Relaxed surfaces of ZnMg2O3 (Cmc21)

Miller indices refer to the conventional cell with roughly a = 9.8 Å, b = 5.7 Å, c = 5.1 Å. A slab's termination, or an adsorbate's site, needn't be the most stable one. Unless it was free, the lattice is the bulk crystal's, which may come from another functional.

A (110) slab with H added as an adsorbate (1 H, 8 Mg, 12 O and 4 Zn atoms, net moment 0.8 μB), relaxed in r2SCAN with the first 12 atoms held:
25
Lattice="5.1317 0 0 0 5.6468 0 0 0 22.4775" pbc="T T F"
O 0.616 3.288 5.935
Mg 5.075 5.057 6.014
O 3.192 5.19 5.953
Zn 2.457 3.485 6.173
O 0.597 0.467 7.511
Mg 2.573 0.5 7.522
Mg 0.006 2.339 7.5
O 3.17 2.359 7.583
O 0.594 3.272 9.154
Mg 2.572 3.314 9.208
Zn 0.014 5.167 9.168
O 3.149 5.193 9.168
O 0.583 0.482 10.791
Zn 2.567 0.492 10.79
Mg 0.012 2.36 10.801
O 3.163 2.382 10.836
O 0.598 3.361 12.393
Mg 2.559 3.366 12.404
Mg 0.014 5.236 12.469
O 3.166 5.219 12.475
O 0.616 0.621 13.985
Mg 2.5 0.551 13.989
O 3.199 2.403 14.075
Zn 0.181 2.479 14.158
H 2.801 2.848 14.843

A (110) slab with H added as an adsorbate (1 H, 8 Mg, 12 O and 4 Zn atoms, net moment 1 μB), relaxed in r2SCAN with the first 12 atoms held:
25
Lattice="5.1317 0 0 0 5.6468 0 0 0 22.4775" pbc="T T F"
O 0.616 3.288 5.935
Mg 5.075 5.057 6.014
O 3.192 5.19 5.953
Zn 2.457 3.485 6.173
O 0.597 0.467 7.511
Mg 2.573 0.5 7.522
Mg 0.006 2.339 7.5
O 3.17 2.359 7.583
O 0.594 3.272 9.154
Mg 2.572 3.314 9.208
Zn 0.014 5.167 9.168
O 3.149 5.193 9.168
O 0.587 0.463 10.802
Zn 2.58 0.484 10.804
Mg 0.008 2.339 10.781
O 3.163 2.377 10.822
O 0.614 3.319 12.382
Mg 2.582 3.323 12.46
Mg 0.011 5.189 12.461
O 3.166 5.192 12.47
O 0.619 0.565 13.993
Mg 2.514 0.599 13.96
Zn 5.082 2.329 13.972
O 3.191 2.365 14.026
H 0.129 3.604 14.995

A (110) slab (8 Mg, 12 O and 4 Zn atoms), relaxed in r2SCAN with the first 12 atoms held:
24
Lattice="5.1317 0 0 0 5.6468 0 0 0 22.4775" pbc="T T F"
O 0.616 3.288 5.935
Mg 5.075 5.057 6.014
O 3.192 5.19 5.953
Zn 2.457 3.485 6.173
O 0.597 0.467 7.511
Mg 2.573 0.5 7.522
Mg 0.006 2.339 7.5
O 3.17 2.359 7.583
O 0.594 3.272 9.154
Mg 2.572 3.314 9.208
Zn 0.014 5.167 9.168
O 3.149 5.193 9.168
O 0.584 0.455 10.809
Zn 2.58 0.48 10.81
Mg 0.007 2.334 10.77
O 3.16 2.375 10.823
O 0.605 3.289 12.393
Mg 2.573 3.308 12.477
Mg 0.008 5.149 12.456
O 3.163 5.181 12.467
Zn 5.023 2.162 13.802
O 0.627 0.458 14.024
Mg 2.51 0.591 13.965
O 3.183 2.36 14.043

A (110) slab (8 Mg, 12 O and 4 Zn atoms), relaxed in HSE06+D4 with the first 12 atoms held:
24
Lattice="5.1317 0 0 0 5.6468 0 0 0 22.4775" pbc="T T F"
O 0.616 3.288 5.935
Mg 5.075 5.057 6.014
O 3.192 5.19 5.953
Zn 2.457 3.485 6.173
O 0.597 0.467 7.511
Mg 2.573 0.5 7.522
Mg 0.006 2.339 7.5
O 3.17 2.359 7.583
O 0.594 3.272 9.154
Mg 2.572 3.314 9.208
Zn 0.014 5.167 9.168
O 3.149 5.193 9.168
O 0.582 0.46 10.804
Zn 2.578 0.483 10.801
Mg 0.005 2.335 10.762
O 3.162 2.375 10.816
O 0.604 3.291 12.38
Mg 0.006 5.147 12.44
Mg 2.57 3.311 12.46
O 3.164 5.178 12.451
Zn 5.023 2.168 13.792
Mg 2.503 0.593 13.934
O 0.625 0.459 14.002
O 3.179 2.355 14.017

A (110) slab with H added as an adsorbate (1 H, 8 Mg, 12 O and 4 Zn atoms), relaxed in HSE06+D4 with the first 12 atoms held:
25
Lattice="5.1317 0 0 0 5.6468 0 0 0 22.4775" pbc="T T F"
O 0.616 3.288 5.935
Mg 5.075 5.057 6.014
O 3.192 5.19 5.953
Zn 2.457 3.485 6.173
O 0.597 0.467 7.511
Mg 2.573 0.5 7.522
Mg 0.006 2.339 7.5
O 3.17 2.359 7.583
O 0.594 3.272 9.154
Mg 2.572 3.314 9.208
Zn 0.014 5.167 9.168
O 3.149 5.193 9.168
O 0.585 0.485 10.785
Zn 2.569 0.494 10.791
Mg 0.009 2.353 10.774
O 3.168 2.383 10.826
O 0.604 3.354 12.358
Mg 2.56 3.364 12.388
Mg 0.017 5.222 12.445
O 3.174 5.209 12.459
Mg 2.515 0.493 14.014
O 0.633 0.573 13.976
Zn 0.137 2.394 14.016
O 3.19 2.376 14.058
H 2.908 2.853 14.853

A (110) slab with H added as an adsorbate (1 H, 8 Mg, 12 O and 4 Zn atoms, net moment 1 μB), relaxed in HSE06+D4 with the first 12 atoms held:
25
Lattice="5.1317 0 0 0 5.6468 0 0 0 22.4775" pbc="T T F"
O 0.616 3.288 5.935
Mg 5.075 5.057 6.014
O 3.192 5.19 5.953
Zn 2.457 3.485 6.173
O 0.597 0.467 7.511
Mg 2.573 0.5 7.522
Mg 0.006 2.339 7.5
O 3.17 2.359 7.583
O 0.594 3.272 9.154
Mg 2.572 3.314 9.208
Zn 0.014 5.167 9.168
O 3.149 5.193 9.168
O 0.585 0.496 10.774
Zn 2.566 0.504 10.776
Mg 0.012 2.366 10.794
O 3.168 2.389 10.825
O 0.607 3.381 12.357
Mg 2.559 3.379 12.38
Mg 0.016 5.244 12.441
O 3.174 5.221 12.448
O 0.625 0.644 13.929
Mg 2.496 0.565 13.936
O 3.207 2.402 14.031
Zn 0.193 2.502 14.137
H 2.816 2.848 14.797
